Relaxed structures from a DFT study of Sb substituting for Si at the coincidence interface of tetragonal WSi2(110) with Ti-terminated TiN(111)

They can include metastable forms and reference structures, such as a clean host or a free molecule. Learned potentials proposed many of the starting structures, and made any amorphous part.

A periodic cell (N27SbSi47Ti36W24), relaxed in r2SCAN with the first 30 atoms held:
135
Lattice="9.0291 0 0 4.4596 7.8509 0 1.1133 0.648 23.2139" pbc="T T T"
N 1.393 0.815 18.825
N 4.409 0.815 18.827
N 7.416 0.819 18.832
N 2.883 3.438 18.827
N 5.902 3.44 18.822
N 8.902 3.415 18.766
N 4.371 6.05 18.832
N 7.362 6.061 18.766
N 10.405 6.061 18.758
Ti 8.887 5.177 19.726
Ti 10.403 2.574 19.937
Ti 7.372 7.781 19.937
Ti 4.415 2.574 20.029
Ti 7.415 2.587 19.98
Ti 5.908 5.177 19.98
Ti 11.872 5.18 19.973
Ti 10.364 7.771 19.973
Ti 13.375 7.789 20.056
Si 8.938 2.495 22.19
Si 11.162 3.832 22.215
Si 6.611 3.853 22.22
Si 6.58 6.546 22.19
Si 11.195 6.52 22.194
Si 8.841 7.819 22.215
W 6.651 1.257 22.339
W 4.374 5.169 22.339
W 8.888 5.178 22.281
W 2.152 1.257 22.361
Si 4.374 2.55 22.499
Si 13.404 7.806 22.52
Si 6.659 1.257 1.33
W 8.905 2.565 1.337
Si 6.65 3.876 1.287
Si 11.155 3.872 1.329
Si 4.378 5.176 1.329
Si 8.883 5.175 1.284
W 6.625 6.483 1.337
Si 8.872 7.794 1.329
Si 2.13 1.245 1.386
W 4.409 2.571 1.366
W 11.123 6.479 1.367
Si 13.405 7.808 1.394
W 1.014 0.596 3.62
W 5.528 0.595 3.612
Si 3.275 1.912 3.615
Si 7.783 1.915 3.603
Si 5.506 3.21 3.616
Si 10.01 3.211 3.602
W 3.242 4.521 3.612
W 7.757 4.52 3.603
Si 5.505 5.83 3.603
Si 10.004 5.828 3.609
Si 7.732 7.126 3.602
Si 12.243 7.131 3.613
Si 2.128 1.244 5.87
Si 6.632 1.242 5.883
W 4.375 2.552 5.875
W 8.892 2.554 5.875
Si 6.632 3.866 5.857
Si 11.153 3.864 5.884
Si 4.351 5.161 5.883
Si 8.86 5.162 5.863
W 6.607 6.479 5.875
W 11.121 6.479 5.863
Si 8.863 7.798 5.884
Si 13.381 7.794 5.871
W 1.005 0.591 8.111
Si 5.453 3.18 8.131
W 7.742 4.512 8.109
Si 10.01 5.832 8.089
Si 12.22 7.118 8.093
W 5.512 0.593 8.153
Si 3.236 1.89 8.183
Si 7.763 1.899 8.161
Si 10.011 3.201 8.161
W 3.233 4.509 8.153
Si 5.48 5.821 8.161
Si 7.723 7.133 8.161
Si 8.932 5.204 10.204
Si 13.35 7.776 10.194
W 11.097 6.464 10.346
W 4.262 2.486 10.408
W 8.916 2.526 10.379
W 6.595 6.513 10.379
Si 2.048 1.197 10.529
Si 11.12 3.888 10.509
Si 8.868 7.757 10.508
Si 6.7 1.102 10.563
Sb 6.586 3.839 10.608
Si 4.262 5.29 10.562
Ti 8.897 5.184 12.7
Ti 13.421 7.818 12.676
Ti 7.441 2.531 12.848
Ti 10.476 2.57 12.764
Ti 5.871 5.229 12.847
Ti 11.915 5.176 12.804
Ti 7.405 7.848 12.764
Ti 10.379 7.813 12.804
Ti 4.441 2.591 12.976
N 8.951 1.695 13.927
N 7.409 4.318 13.941
N 10.416 4.31 13.916
N 8.887 6.936 13.916
N 11.908 6.937 13.915
N 5.89 6.954 13.927
N 2.915 1.702 13.973
N 5.941 1.687 13.977
N 4.396 4.342 13.977
Ti 1.412 0.827 15.127
Ti 7.427 0.816 15.146
Ti 8.93 3.453 15.097
Ti 4.372 6.062 15.147
Ti 7.409 6.067 15.096
Ti 10.392 6.054 15.088
Ti 4.427 0.815 15.159
Ti 2.891 3.455 15.16
Ti 5.92 3.451 15.178
N 8.899 5.185 16.336
N 4.41 2.571 16.411
N 7.423 2.552 16.376
N 10.421 2.555 16.372
N 5.881 5.201 16.376
N 11.916 5.199 16.374
N 7.365 7.807 16.372
N 10.402 7.8 16.374
N 13.399 7.804 16.378
Ti 2.91 1.698 17.646
Ti 8.924 1.696 17.612
Ti 7.377 4.298 17.577
Ti 10.425 4.306 17.576
Ti 5.876 6.929 17.612
Ti 8.889 6.946 17.576
Ti 11.889 6.924 17.618
Ti 5.905 1.693 17.667
Ti 4.386 4.306 17.667

A periodic cell (N27SbSi47Ti36W24), relaxed in r2SCAN with the first 30 atoms held:
135
Lattice="9.0291 0 0 4.4596 7.8509 0 1.1133 0.648 23.2139" pbc="T T T"
N 1.393 0.815 18.825
N 4.409 0.815 18.827
N 7.416 0.819 18.832
N 2.883 3.438 18.827
N 5.902 3.44 18.822
N 8.902 3.415 18.766
N 4.371 6.05 18.832
N 7.362 6.061 18.766
N 10.405 6.061 18.758
Ti 8.887 5.177 19.726
Ti 10.403 2.574 19.937
Ti 7.372 7.781 19.937
Ti 4.415 2.574 20.029
Ti 7.415 2.587 19.98
Ti 5.908 5.177 19.98
Ti 11.872 5.18 19.973
Ti 10.364 7.771 19.973
Ti 13.375 7.789 20.056
Si 8.938 2.495 22.19
Si 11.162 3.832 22.215
Si 6.611 3.853 22.22
Si 6.58 6.546 22.19
Si 11.195 6.52 22.194
Si 8.841 7.819 22.215
W 6.651 1.257 22.339
W 4.374 5.169 22.339
W 8.888 5.178 22.281
W 2.152 1.257 22.361
Si 4.374 2.55 22.499
Si 13.404 7.806 22.52
Si 6.673 1.265 1.328
W 8.92 2.573 1.337
Si 6.664 3.883 1.288
Si 11.168 3.88 1.33
Si 4.391 5.184 1.328
Si 8.897 5.183 1.283
W 6.639 6.492 1.337
Si 8.886 7.802 1.33
Si 2.144 1.253 1.387
W 4.422 2.579 1.365
W 11.137 6.487 1.369
Si 13.419 7.815 1.393
W 1.041 0.611 3.622
W 5.555 0.61 3.612
Si 3.304 1.928 3.62
Si 7.81 1.931 3.603
Si 5.535 3.227 3.61
Si 10.037 3.226 3.601
W 3.269 4.536 3.613
W 7.784 4.535 3.603
Si 5.532 5.845 3.603
Si 10.029 5.843 3.61
Si 7.758 7.141 3.601
Si 12.268 7.145 3.612
Si 2.167 1.266 5.864
Si 6.67 1.267 5.881
W 4.422 2.579 5.876
W 8.932 2.574 5.876
Si 6.671 3.888 5.864
Si 11.191 3.888 5.884
Si 4.391 5.181 5.881
Si 8.896 5.183 5.863
W 6.645 6.503 5.876
W 11.157 6.499 5.864
Si 8.903 7.819 5.884
Si 13.418 7.815 5.869
W 1.048 0.615 8.108
Si 3.336 1.947 8.132
W 7.785 4.536 8.116
Si 10.055 5.858 8.1
Si 12.263 7.143 8.081
W 5.557 0.62 8.154
Si 7.806 1.929 8.162
Si 5.551 3.236 8.186
Si 10.055 3.232 8.16
W 3.28 4.533 8.154
Si 5.528 5.843 8.162
Si 7.772 7.155 8.159
Si 8.933 5.205 10.217
Si 13.339 7.769 10.18
W 11.168 6.505 10.345
W 4.51 2.629 10.416
W 8.9 2.621 10.378
W 6.671 6.452 10.378
Si 6.729 1.224 10.539
Si 6.715 3.913 10.503
Si 11.163 4.007 10.53
Si 4.383 5.253 10.539
Si 8.993 7.735 10.529
Sb 2.166 1.266 10.613
Ti 8.852 5.158 12.702
Ti 13.379 7.794 12.67
Ti 7.361 2.569 12.761
Ti 10.393 2.595 12.847
Ti 5.864 5.141 12.761
Ti 11.915 5.173 12.808
Ti 7.385 7.764 12.847
Ti 10.377 7.815 12.808
Ti 4.371 2.551 12.988
N 8.897 1.687 13.919
N 7.372 4.296 13.924
N 10.395 4.324 13.935
N 5.856 6.912 13.919
N 8.889 6.911 13.934
N 11.888 6.925 13.913
N 2.862 1.671 13.99
N 5.906 1.68 13.968
N 4.373 4.315 13.969
Ti 1.389 0.814 15.136
Ti 7.41 0.818 15.134
Ti 8.886 3.442 15.094
Ti 4.366 6.047 15.134
Ti 7.378 6.035 15.094
Ti 10.376 6.045 15.095
Ti 4.391 0.802 15.174
Ti 2.862 3.429 15.174
Ti 5.896 3.438 15.158
N 8.884 5.176 16.338
N 7.404 2.547 16.373
N 10.399 2.546 16.377
N 4.394 2.562 16.412
N 5.867 5.188 16.373
N 11.908 5.191 16.373
N 7.345 7.793 16.377
N 10.391 7.797 16.373
N 13.379 7.792 16.375
Ti 8.917 1.691 17.612
Ti 7.37 4.294 17.576
Ti 10.419 4.302 17.578
Ti 5.869 6.925 17.612
Ti 8.882 6.943 17.578
Ti 11.883 6.921 17.617
Ti 2.903 1.694 17.655
Ti 5.899 1.69 17.663
Ti 4.38 4.302 17.663

A periodic cell (N27SbSi47Ti36W24), relaxed in r2SCAN with the first 30 atoms held:
135
Lattice="9.0291 0 0 4.4596 7.8509 0 1.1133 0.648 23.2139" pbc="T T T"
N 1.393 0.815 18.825
N 4.409 0.815 18.827
N 7.416 0.819 18.832
N 2.883 3.438 18.827
N 5.902 3.44 18.822
N 8.902 3.415 18.766
N 4.371 6.05 18.832
N 7.362 6.061 18.766
N 10.405 6.061 18.758
Ti 8.887 5.177 19.726
Ti 10.403 2.574 19.937
Ti 7.372 7.781 19.937
Ti 4.415 2.574 20.029
Ti 7.415 2.587 19.98
Ti 5.908 5.177 19.98
Ti 11.872 5.18 19.973
Ti 10.364 7.771 19.973
Ti 13.375 7.789 20.056
Si 8.938 2.495 22.19
Si 11.162 3.832 22.215
Si 6.611 3.853 22.22
Si 6.58 6.546 22.19
Si 11.195 6.52 22.194
Si 8.841 7.819 22.215
W 6.651 1.257 22.339
W 4.374 5.169 22.339
W 8.888 5.178 22.281
W 2.152 1.257 22.361
Si 4.374 2.55 22.499
Si 13.404 7.806 22.52
Si 6.672 1.259 1.328
W 8.919 2.568 1.336
Si 6.664 3.878 1.289
Si 11.169 3.875 1.329
Si 4.392 5.179 1.327
Si 8.897 5.177 1.284
W 6.639 6.486 1.336
Si 8.886 7.796 1.329
Si 2.145 1.247 1.388
W 4.422 2.573 1.366
W 11.137 6.481 1.369
Si 13.42 7.81 1.394
W 1.042 0.601 3.622
W 5.554 0.598 3.611
Si 3.304 1.917 3.622
Si 7.808 1.919 3.598
Si 5.533 3.214 3.617
Si 10.037 3.215 3.599
W 3.27 4.526 3.611
W 7.783 4.524 3.604
Si 5.532 5.834 3.601
Si 10.03 5.832 3.611
Si 7.759 7.131 3.6
Si 12.269 7.135 3.614
Si 6.667 1.25 5.878
Si 2.172 1.251 5.873
W 4.417 2.563 5.882
W 8.929 2.558 5.87
Si 6.668 3.871 5.865
Si 11.196 3.871 5.877
Si 4.396 5.168 5.876
Si 8.897 5.17 5.864
W 6.647 6.487 5.875
W 11.162 6.482 5.864
Si 8.904 7.805 5.884
Si 13.421 7.801 5.873
W 1.065 0.604 8.126
W 5.562 0.592 8.134
Si 10.037 3.193 8.106
W 3.296 4.521 8.131
W 7.785 4.511 8.125
Si 10.058 5.838 8.108
Si 12.271 7.127 8.089
Si 3.315 1.901 8.206
Si 7.798 1.905 8.154
Si 5.543 3.207 8.193
Si 5.532 5.825 8.157
Si 7.774 7.142 8.151
Si 8.866 5.251 10.223
Si 13.368 7.807 10.187
W 11.159 6.532 10.347
W 4.515 2.504 10.423
W 8.898 2.536 10.373
W 6.658 6.476 10.373
Si 6.737 1.194 10.534
Si 6.699 3.877 10.502
Si 8.928 7.783 10.505
Si 2.082 1.128 10.567
Sb 11.204 3.869 10.608
Si 4.43 5.338 10.57
Ti 8.858 5.168 12.71
Ti 13.396 7.805 12.667
Ti 10.393 2.522 12.843
Ti 7.359 2.57 12.762
Ti 5.872 5.156 12.768
Ti 7.38 7.815 12.783
Ti 10.358 7.834 12.792
Ti 11.923 5.225 12.867
Ti 4.369 2.582 12.991
N 8.89 1.689 13.924
N 7.38 4.302 13.923
N 10.392 4.312 13.935
N 5.867 6.926 13.911
N 8.877 6.93 13.915
N 11.883 6.953 13.928
N 2.871 1.681 13.987
N 5.902 1.695 13.968
N 4.378 4.337 13.979
Ti 1.394 0.816 15.137
Ti 7.409 0.821 15.133
Ti 8.889 3.449 15.096
Ti 4.369 6.058 15.146
Ti 7.381 6.053 15.077
Ti 10.368 6.058 15.102
Ti 4.388 0.809 15.163
Ti 2.862 3.442 15.179
Ti 5.896 3.455 15.162
N 8.882 5.182 16.335
N 10.4 2.548 16.376
N 4.393 2.568 16.412
N 7.403 2.553 16.372
N 5.871 5.196 16.374
N 11.907 5.2 16.376
N 7.348 7.797 16.374
N 10.387 7.803 16.372
N 13.38 7.801 16.378
Ti 8.916 1.694 17.612
Ti 7.371 4.298 17.576
Ti 10.42 4.303 17.577
Ti 5.87 6.927 17.61
Ti 8.881 6.944 17.576
Ti 11.882 6.924 17.619
Ti 2.903 1.697 17.655
Ti 5.899 1.692 17.661
Ti 4.379 4.304 17.667

A periodic cell (N27SbSi47Ti36W24), relaxed in r2SCAN with the first 30 atoms held:
135
Lattice="9.0291 0 0 4.4596 7.8509 0 1.1133 0.648 23.2139" pbc="T T T"
N 1.393 0.815 18.825
N 4.409 0.815 18.827
N 7.416 0.819 18.832
N 2.883 3.438 18.827
N 5.902 3.44 18.822
N 8.902 3.415 18.766
N 4.371 6.05 18.832
N 7.362 6.061 18.766
N 10.405 6.061 18.758
Ti 8.887 5.177 19.726
Ti 10.403 2.574 19.937
Ti 7.372 7.781 19.937
Ti 4.415 2.574 20.029
Ti 7.415 2.587 19.98
Ti 5.908 5.177 19.98
Ti 11.872 5.18 19.973
Ti 10.364 7.771 19.973
Ti 13.375 7.789 20.056
Si 8.938 2.495 22.19
Si 11.162 3.832 22.215
Si 6.611 3.853 22.22
Si 6.58 6.546 22.19
Si 11.195 6.52 22.194
Si 8.841 7.819 22.215
W 6.651 1.257 22.339
W 4.374 5.169 22.339
W 8.888 5.178 22.281
W 2.152 1.257 22.361
Si 4.374 2.55 22.499
Si 13.404 7.806 22.52
Si 6.665 1.257 1.329
W 8.912 2.565 1.336
Si 6.657 3.875 1.288
Si 11.161 3.872 1.328
Si 4.384 5.176 1.328
Si 8.89 5.174 1.284
W 6.631 6.483 1.336
Si 8.879 7.794 1.328
Si 2.137 1.244 1.387
W 4.415 2.571 1.367
W 11.13 6.479 1.368
Si 13.412 7.807 1.394
W 1.028 0.595 3.622
W 5.541 0.594 3.611
Si 3.29 1.912 3.621
Si 7.795 1.914 3.602
Si 5.519 3.209 3.617
Si 10.022 3.21 3.599
W 3.254 4.52 3.611
W 7.769 4.519 3.604
Si 5.518 5.829 3.601
Si 10.016 5.827 3.611
Si 7.746 7.126 3.596
Si 12.255 7.13 3.614
Si 2.15 1.245 5.872
Si 6.648 1.242 5.882
W 4.396 2.555 5.881
W 8.91 2.551 5.875
Si 6.649 3.861 5.866
Si 11.168 3.859 5.877
Si 4.368 5.156 5.874
Si 8.876 5.159 5.864
W 6.628 6.48 5.87
W 11.139 6.474 5.865
Si 8.884 7.799 5.88
Si 13.398 7.795 5.872
W 1.035 0.588 8.123
W 5.538 0.587 8.137
W 3.242 4.496 8.132
W 7.751 4.5 8.127
Si 5.53 5.83 8.104
Si 10.025 5.828 8.096
Si 12.241 7.115 8.101
Si 3.274 1.893 8.196
Si 7.779 1.898 8.151
Si 5.509 3.187 8.2
Si 10.031 3.197 8.153
Si 7.756 7.138 8.153
Si 8.9 5.199 10.212
Si 13.336 7.876 10.201
W 11.079 6.495 10.346
W 4.386 2.461 10.425
W 8.909 2.554 10.374
W 6.68 6.487 10.371
Si 2.095 1.199 10.531
Si 6.673 1.195 10.535
Si 6.751 3.847 10.532
Si 11.049 3.877 10.525
Si 8.893 7.744 10.508
Sb 4.363 5.197 10.614
Ti 8.879 5.176 12.696
Ti 13.412 7.823 12.681
Ti 7.393 2.562 12.781
Ti 10.451 2.562 12.775
Ti 5.93 5.181 12.838
Ti 7.396 7.833 12.767
Ti 10.367 7.825 12.792
Ti 11.87 5.184 12.864
Ti 4.406 2.593 12.995
N 8.923 1.698 13.909
N 7.41 4.301 13.943
N 10.393 4.304 13.936
N 5.882 6.941 13.92
N 8.884 6.938 13.917
N 11.896 6.945 13.921
N 2.893 1.694 13.977
N 5.926 1.694 13.969
N 4.391 4.35 13.98
Ti 1.407 0.824 15.127
Ti 7.415 0.819 15.135
Ti 8.911 3.446 15.088
Ti 4.372 6.06 15.147
Ti 7.401 6.066 15.093
Ti 10.379 6.062 15.1
Ti 4.41 0.815 15.159
Ti 2.88 3.449 15.173
Ti 5.908 3.453 15.175
N 8.892 5.182 16.338
N 4.403 2.57 16.413
N 7.415 2.551 16.373
N 10.412 2.551 16.372
N 5.877 5.2 16.377
N 11.912 5.201 16.377
N 7.357 7.805 16.372
N 10.396 7.804 16.373
N 13.391 7.805 16.375
Ti 8.921 1.694 17.61
Ti 7.376 4.298 17.577
Ti 10.423 4.304 17.577
Ti 5.873 6.928 17.612
Ti 8.885 6.947 17.576
Ti 11.887 6.924 17.62
Ti 2.907 1.697 17.65
Ti 5.903 1.692 17.664
Ti 4.383 4.306 17.668

A periodic cell (N27SbSi47Ti36W24), relaxed in r2SCAN with the first 30 atoms held:
135
Lattice="9.0291 0 0 4.4596 7.8509 0 1.1133 0.648 23.2139" pbc="T T T"
N 1.393 0.815 18.825
N 4.409 0.815 18.827
N 7.416 0.819 18.832
N 2.883 3.438 18.827
N 5.902 3.44 18.822
N 8.902 3.415 18.766
N 4.371 6.05 18.832
N 7.362 6.061 18.766
N 10.405 6.061 18.758
Ti 8.887 5.177 19.726
Ti 10.403 2.574 19.937
Ti 7.372 7.781 19.937
Ti 4.415 2.574 20.029
Ti 7.415 2.587 19.98
Ti 5.908 5.177 19.98
Ti 11.872 5.18 19.973
Ti 10.364 7.771 19.973
Ti 13.375 7.789 20.056
Si 8.938 2.495 22.19
Si 11.162 3.832 22.215
Si 6.611 3.853 22.22
Si 6.58 6.546 22.19
Si 11.195 6.52 22.194
Si 8.841 7.819 22.215
W 6.651 1.257 22.339
W 4.374 5.169 22.339
W 8.888 5.178 22.281
W 2.152 1.257 22.361
Si 4.374 2.55 22.499
Si 13.404 7.806 22.52
Si 6.667 1.261 1.328
W 8.915 2.569 1.339
Si 6.66 3.881 1.286
Si 11.164 3.877 1.329
Si 4.386 5.18 1.328
Si 8.892 5.179 1.283
W 6.634 6.488 1.339
Si 8.882 7.798 1.329
Si 2.139 1.249 1.385
W 4.418 2.576 1.366
W 11.131 6.483 1.369
Si 13.412 7.811 1.388
W 1.026 0.601 3.616
W 5.546 0.603 3.614
Si 3.298 1.924 3.611
Si 7.799 1.924 3.602
Si 5.529 3.222 3.61
Si 10.025 3.222 3.6
W 3.26 4.53 3.614
W 7.775 4.529 3.606
Si 5.521 5.837 3.602
Si 10.022 5.837 3.612
Si 7.75 7.132 3.6
Si 12.256 7.137 3.613
Si 2.125 1.241 5.806
Si 6.659 1.259 5.885
W 4.42 2.577 5.859
W 8.918 2.567 5.883
Si 6.657 3.879 5.867
Si 11.179 3.886 5.884
Si 4.379 5.175 5.885
Si 8.883 5.174 5.863
W 6.633 6.493 5.883
W 11.142 6.489 5.869
Si 8.896 7.807 5.884
Si 13.395 7.801 5.875
W 0.985 0.578 8.122
W 7.757 4.519 8.138
Si 10.047 5.852 8.121
Si 12.251 7.135 8.105
W 5.583 0.588 8.165
Si 7.794 1.901 8.18
Si 5.576 3.25 8.238
Si 9.962 3.275 8.171
W 3.265 4.571 8.166
Si 5.498 5.844 8.179
Si 7.764 7.051 8.171
Sb 3.251 1.897 8.252
Si 8.922 5.197 10.243
Si 13.354 7.777 10.208
W 8.92 2.577 10.392
W 6.643 6.49 10.392
W 11.137 6.487 10.37
W 4.459 2.599 10.509
Si 6.7 3.904 10.537
Si 6.723 1.199 10.564
Si 11.159 3.924 10.554
Si 4.359 5.259 10.564
Si 8.919 7.771 10.553
Si 1.998 1.167 10.689
Ti 8.872 5.169 12.711
Ti 13.412 7.812 12.674
Ti 7.377 2.57 12.77
Ti 10.443 2.571 12.797
Ti 5.873 5.154 12.77
Ti 11.918 5.173 12.811
Ti 7.389 7.819 12.797
Ti 10.378 7.817 12.811
Ti 4.395 2.565 13.04
N 8.917 1.695 13.913
N 7.387 4.304 13.926
N 10.406 4.315 13.928
N 5.873 6.924 13.914
N 8.887 6.925 13.928
N 11.9 6.932 13.916
N 2.878 1.68 13.998
N 5.927 1.683 13.982
N 4.386 4.332 13.983
Ti 1.402 0.821 15.135
Ti 7.417 0.819 15.137
Ti 8.904 3.444 15.084
Ti 7.388 6.05 15.084
Ti 4.37 6.051 15.137
Ti 10.385 6.05 15.096
Ti 4.405 0.8 15.179
Ti 2.867 3.443 15.18
Ti 5.915 3.448 15.174
N 8.889 5.179 16.334
N 7.415 2.549 16.373
N 10.405 2.548 16.376
N 4.4 2.566 16.417
N 5.874 5.196 16.374
N 11.912 5.198 16.375
N 7.351 7.796 16.376
N 10.399 7.798 16.375
N 13.387 7.797 16.375
Ti 8.92 1.694 17.61
Ti 7.374 4.297 17.576
Ti 10.422 4.303 17.576
Ti 5.873 6.926 17.61
Ti 8.884 6.944 17.576
Ti 11.885 6.922 17.619
Ti 2.905 1.695 17.655
Ti 5.902 1.691 17.666
Ti 4.382 4.304 17.666

A periodic cell (N27SbSi47Ti36W24), relaxed in r2SCAN with the first 30 atoms held:
135
Lattice="9.0291 0 0 4.4596 7.8509 0 1.1133 0.648 23.2139" pbc="T T T"
N 1.393 0.815 18.825
N 4.409 0.815 18.827
N 7.416 0.819 18.832
N 2.883 3.438 18.827
N 5.902 3.44 18.822
N 8.902 3.415 18.766
N 4.371 6.05 18.832
N 7.362 6.061 18.766
N 10.405 6.061 18.758
Ti 8.887 5.177 19.726
Ti 10.403 2.574 19.937
Ti 7.372 7.781 19.937
Ti 4.415 2.574 20.029
Ti 7.415 2.587 19.98
Ti 5.908 5.177 19.98
Ti 11.872 5.18 19.973
Ti 10.364 7.771 19.973
Ti 13.375 7.789 20.056
Si 8.938 2.495 22.19
Si 11.162 3.832 22.215
Si 6.611 3.853 22.22
Si 6.58 6.546 22.19
Si 11.195 6.52 22.194
Si 8.841 7.819 22.215
W 6.651 1.257 22.339
W 4.374 5.169 22.339
W 8.888 5.178 22.281
W 2.152 1.257 22.361
Si 4.374 2.55 22.499
Si 13.404 7.806 22.52
Si 6.666 1.26 1.327
W 8.913 2.569 1.338
Si 6.658 3.88 1.286
Si 11.163 3.876 1.329
Si 4.385 5.18 1.327
Si 8.893 5.18 1.276
W 6.633 6.487 1.338
Si 8.88 7.798 1.329
Si 2.136 1.247 1.385
W 4.415 2.574 1.366
W 11.132 6.483 1.369
Si 13.413 7.811 1.393
W 1.027 0.602 3.624
W 5.542 0.601 3.613
Si 3.286 1.917 3.613
Si 7.8 1.92 3.602
Si 5.517 3.215 3.605
Si 10.025 3.218 3.6
W 3.256 4.528 3.613
W 7.777 4.53 3.597
Si 5.518 5.84 3.602
Si 10.021 5.837 3.611
Si 7.747 7.134 3.6
Si 12.255 7.137 3.615
Si 6.682 3.893 5.796
Si 6.651 1.245 5.881
Si 2.149 1.255 5.873
W 4.383 2.555 5.855
W 8.913 2.562 5.883
Si 11.171 3.873 5.887
Si 4.364 5.174 5.881
Si 8.89 5.178 5.868
W 6.626 6.491 5.883
W 11.143 6.49 5.869
Si 8.881 7.807 5.887
Si 13.402 7.805 5.872
W 1.041 0.61 8.136
W 7.812 4.551 8.125
Si 10.031 5.843 8.114
Si 12.236 7.126 8.113
W 5.534 0.559 8.164
Si 3.22 1.879 8.245
Si 7.865 1.858 8.172
Sb 5.545 3.231 8.241
Si 10.033 3.231 8.179
W 3.216 4.542 8.164
Si 5.496 5.928 8.172
Si 7.761 7.134 8.178
Si 8.925 5.198 10.233
Si 13.365 7.783 10.22
W 8.905 2.569 10.393
W 6.629 6.48 10.393
W 11.133 6.484 10.369
W 4.342 2.53 10.507
Si 11.137 3.912 10.536
Si 8.898 7.757 10.535
Si 2.069 1.208 10.566
Si 6.708 1.185 10.582
Si 4.34 5.253 10.581
Si 6.744 3.929 10.661
Ti 8.862 5.164 12.705
Ti 13.406 7.809 12.682
Ti 7.389 2.558 12.796
Ti 10.453 2.567 12.775
Ti 5.869 5.17 12.796
Ti 11.913 5.17 12.81
Ti 7.391 7.83 12.775
Ti 10.373 7.814 12.809
Ti 4.411 2.574 13.037
N 8.925 1.694 13.915
N 7.389 4.306 13.944
N 10.404 4.308 13.919
N 5.876 6.932 13.916
N 8.879 6.926 13.919
N 11.897 6.93 13.919
N 2.887 1.686 13.989
N 5.931 1.679 13.986
N 4.385 4.337 13.986
Ti 1.404 0.822 15.128
Ti 7.417 0.817 15.142
Ti 8.913 3.442 15.088
Ti 10.382 6.049 15.089
Ti 4.368 6.052 15.143
Ti 7.391 6.058 15.088
Ti 4.411 0.801 15.174
Ti 2.871 3.447 15.175
Ti 5.915 3.448 15.181
N 8.891 5.18 16.334
N 7.417 2.548 16.376
N 10.408 2.549 16.374
N 4.401 2.567 16.417
N 5.874 5.198 16.377
N 11.911 5.198 16.375
N 7.353 7.799 16.374
N 10.398 7.796 16.375
N 13.391 7.799 16.376
Ti 8.921 1.694 17.611
Ti 7.375 4.297 17.577
Ti 10.423 4.304 17.576
Ti 5.874 6.926 17.611
Ti 8.885 6.945 17.576
Ti 11.885 6.922 17.618
Ti 2.905 1.696 17.651
Ti 5.902 1.692 17.668
Ti 4.383 4.304 17.668

A periodic cell (N27SbSi47Ti36W24), relaxed in r2SCAN with the first 30 atoms held:
135
Lattice="9.0291 0 0 4.4596 7.8509 0 1.1133 0.648 23.2139" pbc="T T T"
N 1.393 0.815 18.825
N 4.409 0.815 18.827
N 7.416 0.819 18.832
N 2.883 3.438 18.827
N 5.902 3.44 18.822
N 8.902 3.415 18.766
N 4.371 6.05 18.832
N 7.362 6.061 18.766
N 10.405 6.061 18.758
Ti 8.887 5.177 19.726
Ti 10.403 2.574 19.937
Ti 7.372 7.781 19.937
Ti 4.415 2.574 20.029
Ti 7.415 2.587 19.98
Ti 5.908 5.177 19.98
Ti 11.872 5.18 19.973
Ti 10.364 7.771 19.973
Ti 13.375 7.789 20.056
Si 8.938 2.495 22.19
Si 11.162 3.832 22.215
Si 6.611 3.853 22.22
Si 6.58 6.546 22.19
Si 11.195 6.52 22.194
Si 8.841 7.819 22.215
W 6.651 1.257 22.339
W 4.374 5.169 22.339
W 8.888 5.178 22.281
W 2.152 1.257 22.361
Si 4.374 2.55 22.499
Si 13.404 7.806 22.52
Si 6.662 1.258 1.327
W 8.908 2.566 1.335
Si 6.653 3.877 1.286
Si 11.158 3.873 1.327
Si 4.381 5.177 1.328
Si 8.886 5.176 1.282
W 6.628 6.485 1.335
Si 8.875 7.795 1.327
Si 2.134 1.246 1.385
W 4.412 2.572 1.365
W 11.126 6.48 1.365
Si 13.409 7.809 1.393
W 1.022 0.598 3.619
W 5.534 0.596 3.609
Si 3.284 1.915 3.617
Si 7.789 1.917 3.6
Si 5.513 3.212 3.614
Si 10.016 3.213 3.598
W 3.248 4.523 3.609
W 7.761 4.521 3.6
Si 5.511 5.831 3.6
Si 10.007 5.829 3.602
Si 7.738 7.128 3.598
Si 12.248 7.133 3.61
Si 6.639 1.248 5.879
Si 2.144 1.251 5.867
W 4.39 2.559 5.876
W 8.902 2.555 5.872
Si 6.64 3.868 5.86
Si 11.162 3.866 5.875
Si 4.362 5.161 5.879
Si 8.864 5.162 5.859
W 6.616 6.484 5.872
W 11.123 6.478 5.854
Si 8.871 7.801 5.875
Si 13.394 7.799 5.861
Si 12.207 7.108 8.043
W 1.038 0.607 8.099
W 5.524 0.594 8.146
W 3.243 4.514 8.146
W 7.738 4.507 8.117
Si 10.004 5.826 8.091
Si 3.269 1.906 8.178
Si 7.771 1.912 8.153
Si 5.5 3.204 8.181
Si 10.024 3.207 8.155
Si 5.498 5.817 8.153
Si 7.737 7.137 8.155
Si 8.888 5.176 10.213
W 11.056 6.438 10.339
W 4.367 2.543 10.416
W 8.895 2.613 10.379
W 6.663 6.448 10.379
Sb 13.344 7.769 10.363
Si 2.18 1.273 10.499
Si 6.565 1.256 10.51
Si 6.664 3.882 10.517
Si 11.107 3.914 10.519
Si 4.332 5.09 10.511
Si 8.886 7.729 10.518
Ti 8.89 5.18 12.699
Ti 7.397 2.57 12.771
Ti 10.456 2.569 12.766
Ti 5.884 5.172 12.77
Ti 11.916 5.175 12.793
Ti 7.394 7.832 12.765
Ti 10.379 7.815 12.793
Ti 13.43 7.824 12.89
Ti 4.413 2.576 12.988
N 8.927 1.72 13.943
N 7.395 4.31 13.914
N 10.415 4.311 13.913
N 5.9 6.922 13.943
N 8.887 6.935 13.912
N 11.9 6.932 13.936
N 2.898 1.692 13.977
N 5.931 1.689 13.968
N 4.394 4.333 13.968
Ti 8.915 3.444 15.083
Ti 7.394 6.059 15.083
Ti 10.396 6.057 15.09
Ti 1.426 0.836 15.156
Ti 4.414 0.807 15.158
Ti 7.406 0.831 15.159
Ti 2.878 3.448 15.159
Ti 5.916 3.449 15.163
Ti 4.375 6.036 15.159
N 8.895 5.182 16.334
N 4.405 2.569 16.408
N 7.417 2.557 16.376
N 10.415 2.558 16.376
N 5.882 5.193 16.376
N 11.912 5.195 16.376
N 7.364 7.8 16.376
N 10.396 7.8 16.376
N 13.393 7.801 16.384
Ti 8.922 1.696 17.616
Ti 7.376 4.298 17.574
Ti 10.425 4.304 17.573
Ti 5.875 6.927 17.616
Ti 8.886 6.946 17.573
Ti 11.887 6.923 17.624
Ti 2.91 1.698 17.652
Ti 5.903 1.693 17.665
Ti 4.384 4.303 17.665
